Relaxed structures from a DFT study of the aqueous oxidation of the Si-Si bond of Si(SiH3)F2-SiH3 (a cluster model of silicon) by peracetic acid with HF; 3 further explicit waters, its parts already together, multistep oxidation

They can include metastable forms and fragments. Learned potentials proposed many of the starting structures.

The reactants' complex (2 C, 3 F, 17 H, 6 O and 3 Si atoms, singlet), relaxed in B3LYP-D4 in a continuum of water:
31
pbc="F F F"
F -0.176 -0.546 -2.578
Si 1.411 -0.351 -2.204
F 2.065 -0.298 -3.707
Si 2.216 -2.322 -1.196
Si 1.745 1.784 -1.264
O 0.055 -0.381 0.167
O 0.754 -0.493 1.406
C 0.467 0.514 2.262
C 1.325 0.422 3.485
O -0.359 1.374 2.034
F -3.818 -0.577 1.009
O -1.749 -2.193 0.413
O -2.637 1.415 0.478
O -2.303 1.352 -2.186
H 3.127 -3.027 -2.134
H 1.076 -3.209 -0.855
H 2.966 -1.97 0.034
H 0.455 2.512 -1.211
H 2.706 2.545 -2.104
H 2.305 1.643 0.101
H -1.909 -2.658 -0.423
H 0.701 0.608 4.37
H 1.828 -0.55 3.561
H 2.083 1.219 3.421
H -1.97 2.196 -2.531
H -0.657 -1.115 0.248
H -3.3 0.323 0.775
H -2.467 1.417 -0.504
H -1.756 1.365 0.918
H -2.582 -1.705 0.61
H -1.603 0.707 -2.394

The products' complex (2 C, 3 F, 17 H, 6 O and 3 Si atoms, singlet), relaxed in B3LYP-D4 in a continuum of water:
31
pbc="F F F"
F 1.469 -0.704 -3.508
Si 1.078 0.01 -1.992
F 2.629 0.521 -1.822
Si -0.576 1.294 -3.043
Si 0.95 -3.022 -1.98
O 0.779 -1.499 -1.308
O -1.185 1.969 0.911
C -2.136 1.295 1.527
C -3.187 2.161 2.146
O -2.154 0.064 1.583
F 0.745 0.75 -0.413
O 2.583 0.95 1.635
O 1.586 -1.285 2.748
O -0.281 -1.647 1.099
H 0.049 2.143 -4.094
H -1.54 0.384 -3.72
H -1.341 2.18 -2.128
H 0.032 -3.2 -3.126
H 2.351 -3.262 -2.391
H 0.582 -3.963 -0.898
H 0.122 -1.528 0.184
H -3.939 1.549 2.657
H -3.663 2.77 1.361
H -2.713 2.855 2.857
H 3.491 0.862 1.306
H 2.023 -0.449 2.426
H 2.02 0.94 0.835
H 1.26 -1.09 3.641
H -0.521 1.383 0.464
H 0.477 -1.5 1.807
H -0.99 -0.931 1.233

An intermediate (2 C, 3 F, 17 H, 6 O and 3 Si atoms, singlet), relaxed in B3LYP-D4 in a continuum of water:
31
pbc="F F F"
F 1.376 1.396 -0.853
Si 1.204 -0.161 -1.449
F 1.993 0.326 -2.911
Si 2.955 -1.623 -0.853
Si -0.715 -0.676 -2.728
O 0.18 -0.578 0.057
O 1.004 -0.625 1.251
C 0.657 0.241 2.204
C 1.568 0.135 3.388
O -0.284 1.016 2.129
F -3.67 -0.226 0.119
O -2.07 -1.876 0.725
O -2.135 1.806 0.519
O -0.891 2.983 -1.346
H 3.645 -2.13 -2.071
H 2.486 -2.805 -0.081
H 3.982 -0.922 -0.032
H -0.336 -1.717 -3.723
H -1.117 0.54 -3.49
H -1.907 -1.168 -1.994
H -2.05 -1.996 1.689
H 2.042 1.117 3.543
H 0.957 -0.092 4.275
H 2.336 -0.635 3.25
H 0.001 2.587 -1.283
H -1.198 -1.459 0.481
H -2.754 1.061 0.261
H -1.696 2.249 -0.309
H -1.39 1.41 1.081
H -2.984 -0.987 0.403
H -1.188 2.806 -2.254
